Relaxed surfaces of La3Ba5Sb6 (P21)

Miller indices refer to the conventional cell with roughly a = 10.1 Å, b = 10.1 Å, c = 10.1 Å, beta = 90.4°. A slab's termination, or an adsorbate's site, needn't be the most stable one. Unless it was free, the lattice is the bulk crystal's, which may come from another functional.

A (100) slab with Ba14La2Sb10 beyond the crystal's formula (Ba24La8Sb22, net moment 5.5 μB), relaxed in r2SCAN+rVV10:
54
Lattice="10.1335 0 0 0 10.1303 0 0 0 34.7367" pbc="T T F"
Ba 6.102 3.183 7.801
Ba 4.065 6.999 7.929
Sb 5.097 0.071 8.692
Ba 1.87 0.757 9.016
Ba 8.304 9.375 8.964
Sb 8.905 2.501 9.643
Sb 1.213 7.646 9.821
Ba 1.745 4.32 10.544
Ba 8.355 5.784 10.466
Sb 5.09 4.861 10.838
La 5.785 1.767 11.567
Ba 4.365 8.221 11.614
Sb 2.649 1.167 12.293
Sb 7.683 8.936 12.28
Ba 9.458 1.846 13.006
La 0.69 8.319 13.036
Sb 0.013 5.216 13.722
Ba 3.298 4.287 14.106
Ba 6.812 5.807 14.076
Sb 6.418 2.52 14.847
Sb 3.591 7.555 14.994
Ba 3.273 0.745 15.612
Ba 6.852 9.347 15.58
Sb 0.009 10.05 16.031
La 9.401 3.199 16.657
La 0.677 6.837 16.708
Sb 2.485 3.931 17.375
Sb 7.552 6.108 17.362
La 5.744 3.203 18.029
La 4.334 6.84 18.08
Sb 5.075 10.12 18.706
Ba 8.34 9.294 19.125
Ba 1.785 0.692 19.157
Sb 8.658 2.484 19.743
Sb 1.351 7.52 19.89
Ba 8.364 5.752 20.631
Ba 1.745 4.232 20.661
Sb 5.08 4.823 21.015
La 5.757 1.72 21.701
Ba 4.391 8.193 21.73
Sb 7.715 8.873 22.444
Sb 2.617 1.103 22.456
Ba 9.432 1.818 23.122
La 0.718 8.272 23.17
Sb 0.023 5.178 23.898
Ba 6.812 5.72 24.192
Ba 3.288 4.256 24.271
Sb 6.28 2.393 24.916
Sb 3.838 7.539 25.093
Ba 6.937 9.283 25.72
Ba 3.238 0.664 25.773
Sb 0.03 9.969 26.045
Ba 9.132 3.04 26.807
Ba 1.036 6.856 26.936

A (100) slab with Ba16Sb8 beyond the crystal's formula (Ba46La18Sb44, net moment 8.9 μB), relaxed in r2SCAN+rVV10:
108
Lattice="10.1303 0 0 0 20.267 0 0 0 34.7367" pbc="T T F"
Ba 3.172 14.152 7.782
Ba 6.878 5.996 7.947
Ba 7.001 16.191 7.926
La 3.097 4.154 8.338
Sb 0.071 5.028 8.643
Sb 0.076 15.169 8.695
Ba 9.381 1.811 8.95
Ba 0.723 8.266 8.999
Ba 9.35 11.965 8.954
Ba 0.779 18.386 9.006
Sb 2.534 1.267 9.602
Sb 2.481 11.354 9.623
Sb 7.608 8.892 9.8
Sb 7.668 19.045 9.813
Ba 5.76 11.902 10.439
Ba 5.822 1.769 10.491
Ba 4.278 8.37 10.54
Ba 4.343 18.522 10.528
Sb 4.861 15.176 10.817
Sb 4.871 5.037 10.932
La 1.722 4.36 11.602
Ba 8.236 5.761 11.611
La 1.769 14.486 11.557
Ba 8.225 15.902 11.613
Sb 8.931 2.435 12.272
Sb 1.139 7.521 12.288
Sb 8.922 12.579 12.27
Sb 1.181 17.629 12.283
Ba 1.859 0.688 12.997
La 8.306 9.437 13.013
Ba 1.839 10.822 12.998
La 8.328 19.57 13.042
Sb 5.204 10.118 13.713
Sb 5.218 20.251 13.72
Ba 5.794 3.322 14.09
Ba 4.278 6.834 14.113
Ba 5.803 13.451 14.061
Ba 4.29 16.971 14.108
Sb 2.516 13.854 14.841
Sb 2.524 3.699 14.899
Sb 7.55 6.541 14.99
Sb 7.56 16.677 14.99
Ba 9.346 3.283 15.572
Ba 0.738 6.858 15.606
Ba 9.343 13.417 15.573
Ba 0.751 16.995 15.606
Sb 10.051 10.127 16.025
Sb 10.055 20.259 16.026
La 3.2 0.734 16.66
La 6.842 9.46 16.693
La 3.187 10.866 16.653
La 6.842 19.593 16.71
Sb 6.106 12.718 17.348
Sb 6.115 2.578 17.375
Sb 3.918 7.648 17.372
Sb 3.938 17.781 17.376
La 3.195 4.397 18.04
La 3.198 14.521 18.027
La 6.844 5.801 18.079
La 6.846 15.931 18.078
Sb 10.111 5.06 18.72
Sb 10.121 15.192 18.7
Ba 9.29 1.793 19.132
Ba 9.299 11.926 19.128
Ba 0.691 8.351 19.169
Ba 0.698 18.482 19.157
Sb 2.481 1.474 19.749
Sb 2.486 11.611 19.743
Sb 7.511 8.766 19.837
Sb 7.525 18.921 19.894
Ba 5.75 1.772 20.637
Ba 5.759 11.9 20.615
Ba 4.243 8.389 20.654
Ba 4.238 18.518 20.664
Sb 4.819 5.051 21.03
Sb 4.837 15.185 21.008
La 1.707 4.37 21.704
Ba 8.176 5.756 21.745
La 1.737 14.504 21.713
Ba 8.203 15.888 21.731
Sb 8.897 12.588 22.443
Sb 8.86 2.43 22.457
Sb 1.106 7.502 22.47
Sb 1.119 17.646 22.46
Ba 1.815 0.699 23.123
La 8.315 9.429 23.135
Ba 1.801 10.83 23.124
La 8.271 19.551 23.177
Sb 5.166 10.105 23.804
Sb 5.178 20.243 23.918
Ba 5.696 3.322 24.218
Ba 5.76 13.439 24.187
Ba 4.215 6.838 24.254
Ba 4.28 16.969 24.287
Sb 2.37 3.846 24.929
Sb 2.431 13.96 24.93
Sb 7.503 6.335 25.141
Sb 7.559 16.422 25.104
Ba 9.26 3.185 25.735
Ba 9.315 13.335 25.732
Ba 0.655 6.88 25.793
Ba 0.691 17.031 25.775
Sb 9.962 20.234 26.04
Sb 9.967 10.098 26.093
La 6.94 9.226 26.399
Ba 3.037 0.986 26.811
Ba 3.16 11.068 26.788
Ba 6.866 19.216 26.951
